Relaxed structures from a DFT study of the gas-phase protolysis Ga(C2H5)3 + CH3OH → Ga(C2H5)2(CH3O) + C2H6

They can include metastable forms and fragments. Learned potentials proposed many of the starting structures.

A free molecule (5 C, 1 Ga, 13 H and 1 O atoms, singlet), relaxed in ωB97X-D3(BJ):
20
pbc="F F F"
Ga 0.031 -0.068 -0.065
C -1.172 1.443 -0.442
H -2.115 1.042 -0.854
H -0.731 2.043 -1.258
C -1.447 2.32 0.787
H -2.123 3.16 0.557
H -0.518 2.752 1.194
H -1.912 1.742 1.602
C 0.898 -0.576 1.62
H 0.108 -0.713 2.38
H 1.485 0.291 1.976
C 1.778 -1.826 1.515
H 2.248 -2.082 2.48
H 1.197 -2.7 1.183
H 2.584 -1.69 0.777
C -0.08 -1.017 -2.725
H -0.737 -0.132 -2.831
H 0.747 -0.905 -3.45
H -0.667 -1.905 -3.024
O 0.428 -1.179 -1.423

The reactants' complex (7 C, 1 Ga, 19 H and 1 O atoms, singlet), relaxed in ωB97X-D3(BJ):
28
pbc="F F F"
Ga -0.382 -0.123 0.428
C 0.225 -2.018 0.447
H -0.534 -2.616 0.983
H 0.209 -2.406 -0.588
C 1.602 -2.239 1.083
H 1.624 -1.887 2.128
H 1.909 -3.3 1.091
H 2.395 -1.679 0.557
C -2.292 0.288 0.063
H -2.387 1.312 -0.344
H -2.833 0.317 1.026
C -2.956 -0.721 -0.881
H -4.019 -0.496 -1.077
H -2.91 -1.743 -0.47
H -2.445 -0.756 -1.859
C 0.713 1.241 1.388
H 1.785 0.982 1.34
H 0.452 1.174 2.461
C 0.487 2.678 0.903
H 0.793 2.811 -0.152
H -0.577 2.962 0.96
H 1.055 3.428 1.482
C 1.689 0.306 -1.85
H 1.97 -0.735 -1.647
H 1.919 0.549 -2.899
H 2.25 0.97 -1.174
O 0.279 0.4 -1.613
H -0.02 1.302 -1.785
